Relaxed structures: amorphous Fe49Co31B20

A learned potential made each cell by melting and quenching, and DFT then relaxed it at 0 K.

A cell of the glass, with its volume free (B20Co30Fe48), relaxed in r2SCAN:
98
Lattice="10.0187 0 0 0 10.0187 0 0 0 10.0187" pbc="T T T"
Fe 4.487 4.894 0.015
Co 4.157 1.788 0.135
Co 7.036 5.497 0.212
Fe 6.325 2.896 0.336
Co 9.622 5.866 0.308
Co 1.614 1.237 0.475
B 0.716 9.395 0.466
Fe 5.766 10 0.509
Fe 3.891 7.702 0.564
Co 6.361 7.812 0.59
Fe 8.613 9.266 0.946
Fe 9.341 1.949 0.992
Co 0.825 3.92 1.182
B 7.334 1.172 1.528
Fe 1.306 7.527 1.626
Co 8.425 4.32 1.651
B 6.275 4.425 1.677
Co 3.119 2.776 1.842
Co 2.875 5.41 1.884
Fe 3.252 9.915 1.86
Fe 5.261 6.26 1.962
Fe 8.177 6.936 2.004
B 5.189 8.502 2.157
Co 5.34 1.401 2.302
Fe 0.602 9.647 2.421
Co 6.942 9.419 2.607
Co 7.193 2.851 2.88
Co 0.031 5.563 2.878
Fe 1.417 1.669 3.04
Fe 4.79 3.874 2.958
Fe 3.547 7.662 3.068
Fe 8.735 0.842 3.192
Co 9.714 3.115 3.196
Fe 6.767 5.272 3.47
Fe 2.275 4.02 3.669
Co 6.278 7.497 3.803
Fe 9.442 8.102 3.783
Fe 3.708 1.563 3.929
B 6.644 0.977 3.952
B 8.394 6.417 4.081
Fe 1.69 6.525 4.134
Fe 4.906 9.462 4.097
B 5.638 2.437 4.154
Fe 2.178 9.391 4.259
Co 8.583 4.458 4.531
Fe 4.387 5.818 4.518
B 0.1 1.949 4.733
Fe 7.339 9.315 5.113
Fe 9.858 0.003 5.163
Co 8.097 2.082 5.178
Fe 0.718 3.868 5.412
Co 6.407 3.915 5.388
B 0.833 8.047 5.425
Fe 2.08 1.519 5.527
Fe 4.042 3.417 5.472
Co 9.853 6.148 5.661
Co 2.967 7.673 5.672
Fe 7.23 6.322 5.822
Fe 5.767 1.418 5.906
Co 2.493 5.304 6.136
Co 5.227 7.694 6.082
Fe 3.91 9.907 6.252
Fe 9.131 8.253 6.721
Fe 0.225 1.825 6.847
B 3.853 1.849 6.787
Fe 8.727 3.936 6.784
Co 4.929 5.173 6.859
Fe 1.366 9.456 6.886
B 6.035 9.531 6.851
B 7.03 8.079 6.954
Fe 7.969 0.601 7.078
Co 2.227 3.108 7.271
B 6.946 4.884 7.272
Fe 1.305 7.072 7.435
B 3.063 8.528 7.524
Co 6.895 2.836 7.702
Fe 8.573 6.229 8.02
Fe 0.646 4.703 8.099
B 3.05 4.769 8.092
Co 4.513 3.168 8.204
Fe 3.681 6.698 8.172
Co 5.437 0.945 8.268
Fe 2.667 0.99 8.281
B 8.954 2.192 8.29
Co 6.196 6.616 8.298
Fe 4.912 8.673 8.445
B 6.136 4.435 8.743
Fe 7.554 8.871 8.735
Fe 9.966 0.329 8.8
B 0.713 2.432 8.908
Co 8.663 3.833 9.328
Fe 9.974 7.93 9.257
Co 2.227 8.739 9.347
Fe 7.628 1.174 9.446
Fe 2.475 3.452 9.65
Fe 1.974 6.012 9.733
B 3.821 9.897 9.758
B 8.107 7.226 9.866

A cell of the glass, with its volume free (B20Co32Fe50), relaxed in r2SCAN:
102
Lattice="10.1827 0 0 0 10.1827 0 0 0 10.1827" pbc="T T T"
Fe 6.5 1.735 0.095
B 6.382 7.33 0.223
Fe 8.781 0.249 0.28
Co 7.586 5.664 0.262
Fe 2.406 6.976 0.285
Fe 10.016 2.463 0.368
Fe 2.25 2.087 0.52
Fe 2.696 9.757 0.451
Fe 8.383 8 0.626
Fe 0.496 8.653 0.632
Co 1.144 4.6 0.693
Fe 4.638 8.287 1.126
Co 5.243 5.833 1.164
Co 4.675 0.586 1.553
Fe 9.149 4.539 1.613
Fe 6.634 3.914 1.662
Co 0.519 0.47 1.818
Fe 4.393 3.08 1.766
Fe 6.996 9.929 1.821
Fe 8.262 2.11 2.03
B 2.287 3.502 1.976
Co 0.463 6.742 2.042
B 6.2 1.826 2.249
Fe 3.082 5.436 2.209
Fe 6.748 7.545 2.304
Co 2.621 1.14 2.592
Fe 2.431 8.569 2.561
Co 0.389 2.661 2.696
Fe 9.218 8.856 2.753
B 6.326 5.697 2.994
Co 8.381 6.156 3.106
B 9.342 0.866 3.313
Fe 1.082 4.772 3.267
Co 5.35 9.193 3.372
Fe 4.46 6.882 3.461
Co 7.241 0.848 3.841
Co 4.911 1.797 3.818
Co 4.973 4.46 3.787
Fe 7.224 3.903 3.945
Fe 2.655 3.014 3.977
B 7.415 8.86 4.041
Fe 1.921 6.718 4.052
B 3.134 5.087 4.368
Fe 3.496 10.14 4.361
Fe 0.958 1.081 4.453
Co 9.419 4.517 4.463
Co 8.853 2.25 4.799
Fe 6.439 7.099 4.834
Fe 9.799 7.134 4.789
B 3.144 8.057 4.758
B 0.614 3.113 4.9
Fe 1.301 9.006 4.945
Co 9.159 9.785 4.939
B 4.756 8.289 5.231
Fe 6.064 9.887 5.568
Fe 3.998 3.618 5.74
Fe 6.334 2.299 5.786
Co 1.593 4.84 5.786
Co 8.12 5.725 5.802
Fe 4.029 6.309 5.915
B 2.333 0.464 5.982
B 7.891 3.707 6.025
Co 4.131 1.314 6.182
B 10.008 1.666 6.204
Fe 7.988 8.195 6.304
Co 1.715 7.206 6.399
Fe 1.775 2.36 6.477
B 10.117 8.411 6.541
Fe 6.012 4.622 6.568
Co 7.992 0.634 6.686
Fe 3.368 8.999 6.67
Fe 9.799 3.795 6.833
Fe 0.684 0.026 6.991
B 6.684 6.571 6.967
Fe 5.647 8.279 7.23
Co 9.756 6.545 7.359
B 3.445 2.554 7.642
B 5.203 2.862 7.592
Fe 5.637 0.662 7.894
Co 3.805 4.501 7.872
Fe 7.356 2.748 8.034
Co 7.748 5.092 8.067
Fe 9.545 1.756 8.238
Co 3.301 6.812 8.192
Fe 2.875 0.599 8.271
Fe 1.454 5.406 8.356
Fe 9.11 9.145 8.412
Fe 1.4 8.329 8.515
B 7.675 0.695 8.689
Co 1.688 3.059 8.71
Co 7.576 7.387 8.653
Fe 5.464 6.243 8.811
Co 4.083 8.733 9.011
Co 9.536 4.238 9.15
Co 0.838 0.482 9.451
Co 4.24 2.311 9.458
Co 5.841 4.03 9.488
Fe 6.484 9.344 9.605
B 4.633 0.331 9.766
Fe 9.96 6.537 9.768
B 7.884 3.559 10.138
Fe 3.403 4.634 10.126

A cell of the glass, with its volume free (B20Co30Fe48), relaxed in r2SCAN:
98
Lattice="10.0137 0 0 0 10.0137 0 0 0 10.0137" pbc="T T T"
Co 6.925 2.678 0.021
B 3.863 4.767 0.004
Fe 1.764 5.213 0.149
Fe 4.509 2.316 0.294
B 5.44 4.232 0.594
Fe 0.546 7.56 0.662
Fe 2.411 1.235 0.859
Fe 8.999 1.493 0.879
Co 7.838 6.742 0.929
Co 8.29 9.066 0.916
Fe 0.755 3.247 1.089
Fe 6.314 0.551 1.18
Fe 8.413 4.081 1.189
Co 5.223 8.162 1.249
B 4.188 0.1 1.544
B 6.581 5.301 1.455
Co 2.753 8.684 1.602
Fe 0.572 9.75 1.613
Co 3.274 3.834 1.715
B 7.451 2.099 2.079
Co 4.639 5.71 2.182
Fe 2.33 6.195 2.163
Fe 9.943 5.785 2.296
Co 6.137 3.523 2.353
B 6.868 9.024 2.496
Fe 4.274 1.746 2.607
B 2.331 2.427 2.689
Co 8.661 7.875 2.921
Co 8.399 0.383 2.985
Fe 0.561 1.681 3.118
Co 7.857 5.375 3.195
Fe 6.209 7.139 3.178
Co 1.169 4.108 3.323
Co 0.949 7.927 3.27
Fe 2.506 0.19 3.389
Co 8.724 3.058 3.365
Fe 4.934 9.434 3.364
Fe 3.392 7.579 3.735
B 0.274 9.779 3.696
B 5.956 5.001 3.803
Fe 6.495 1.43 3.969
Co 3.178 4.903 4.123
B 1.613 6.229 4.217
Fe 4.73 3.276 4.289
B 4.781 6.136 4.376
B 4.37 1.149 4.511
Co 7.018 8.944 4.578
Co 2.59 2.328 4.741
B 0.51 2.888 4.869
Fe 9.583 6.429 4.897
Fe 7.066 3.619 5.016
Co 9.226 8.876 5.096
Fe 8.939 1.402 5.184
Fe 7.188 6.179 5.333
B 5.495 0.065 5.352
Co 1.126 0.517 5.358
Fe 5.136 7.839 5.528
Fe 1.532 8.113 5.668
Co 3.453 9.859 5.744
Fe 1.242 4.798 5.75
Fe 3.202 6.384 5.911
Fe 5.166 4.862 6.037
Co 9.092 3.658 6.218
Fe 5.093 1.942 6.363
Co 7.27 0.536 6.518
Fe 3.174 3.586 6.677
B 9.738 7.626 6.738
Fe 1.015 2.236 6.922
B 7.124 4.8 6.936
Fe 7.683 8.193 6.86
B 1.914 9.916 7.137
B 9.017 1.722 7.346
Co 8.922 5.815 7.269
Fe 9.879 9.71 7.349
Fe 5.394 9.29 7.357
Fe 7.192 2.784 7.468
Fe 5.916 6.575 7.539
Fe 3.223 8.184 7.559
Fe 3.305 1.192 8.027
Fe 0.889 4.444 8.05
Fe 3.369 5.577 8.145
Co 1.211 6.876 8.085
Fe 5.179 3.879 8.362
Fe 5.747 1.178 8.66
Fe 8.042 0.524 8.807
B 4.777 7.773 8.837
Co 9.042 7.855 8.79
Co 9.096 3.166 8.901
Co 2.583 3.191 9.122
Fe 7.31 4.99 9.086
Co 0.691 1.411 9.189
Fe 1.72 9.231 9.199
Fe 6.701 8.366 9.338
Fe 4.193 9.6 9.631
Co 9.559 5.581 9.713
B 9.741 9.625 9.657
Co 5.442 6.148 9.893
Fe 3.16 7.135 9.994

A cell of the glass, with its volume free (B20Co32Fe50), relaxed in r2SCAN:
102
Lattice="10.171 0 0 0 10.171 0 0 0 10.171" pbc="T T T"
Co 0.589 2.526 0.053
B 7.085 2.215 0.328
Fe 8.327 0.457 0.353
Fe 8.503 5.499 0.745
Co 2.654 9.429 0.65
B 6.273 0.633 0.845
Co 5.156 2.484 0.791
Co 0.556 0.2 0.905
B 0.195 6.626 1.042
Fe 2.93 1.878 1.226
Co 8.693 2.982 1.249
Fe 2.416 6.123 1.275
Fe 9.049 8.318 1.28
Fe 6.022 8.597 1.278
Co 6.458 4.385 1.501
Co 0.372 4.546 1.552
Fe 4.966 6.404 1.875
B 2.118 3.72 2.004
B 9.154 1.162 2.077
Co 3.985 4.314 2.159
Co 7.345 6.785 2.331
Co 4.868 0.26 2.359
Fe 1.21 8.086 2.356
Co 3.625 8.205 2.394
Co 7.083 1.824 2.467
Fe 0.777 2.173 2.517
Fe 7.515 9.735 2.681
Co 2.343 0.229 2.812
Fe 9.832 6.344 2.979
Fe 5.012 2.507 3.212
Fe 8.212 4.45 3.254
B 8.587 8.062 3.417
Fe 9.882 9.876 3.407
B 0.11 4.147 3.493
Co 1.967 5.064 3.547
Fe 5.95 5.279 3.751
Fe 5.902 8.059 3.833
Fe 2.793 2.861 3.928
Fe 9.109 2.303 3.954
B 4.117 9.207 4.01
B 1.469 6.861 4.339
B 7.891 0.757 4.444
Co 3.599 6.776 4.384
Fe 2.023 8.91 4.571
Fe 5.837 0.377 4.681
Fe 1.236 1.153 4.763
Co 6.82 2.713 4.786
Fe 7.942 6.547 4.801
Fe 3.51 0.702 4.928
Co 4.411 4.243 5.043
Co 10.02 7.959 4.995
Fe 0.769 3.336 5.233
Fe 0.072 5.522 5.172
Co 7.863 9.014 5.165
B 4.691 2.243 5.288
Fe 5.626 6.637 5.814
Co 9.656 0.297 5.929
Co 4.092 8.669 6.022
Fe 6.928 4.664 6.15
Fe 2.388 5.03 6.118
Co 1.902 7.415 6.348
Fe 7.591 1.238 6.514
Co 8.929 3.272 6.503
B 8.733 5.468 6.453
Fe 2.89 2.64 6.561
B 3.714 6.64 6.624
B 0.779 1.903 6.729
Co 6.251 9.215 6.794
Fe 1.963 0.105 6.85
Fe 5.73 2.752 6.974
Co 4.327 0.735 7.241
Fe 7.601 7.211 7.245
Co 4.565 4.862 7.385
Fe 0.209 6.215 7.427
Fe 0.213 8.673 7.468
Fe 0.764 3.597 7.986
B 6.35 5.633 7.988
Co 5.035 7.207 8.033
Fe 8.277 9.688 8.026
B 2.833 4.114 8.057
Co 2.919 8.716 8.299
B 4.865 9.207 8.262
Fe 10.148 0.999 8.416
Co 8.404 5.049 8.379
Fe 2.688 6.169 8.555
Fe 6.373 1.073 8.789
Fe 8.38 2.492 8.781
Fe 4.183 2.702 8.836
Co 2.396 1.234 9.055
B 1.296 9.717 9.051
Fe 6.446 3.858 9.197
Fe 8.963 7.391 9.249
Co 6.532 8.798 9.256
B 9.783 9.33 9.533
Fe 0.568 5.477 9.56
B 9.436 3.955 9.773
Fe 4.479 0.259 9.917
Co 4.557 5.156 9.924
Fe 6.607 6.513 9.916
Fe 1.198 7.831 9.886
Fe 2.487 3.94 10.099
Fe 4.141 7.717 10.137
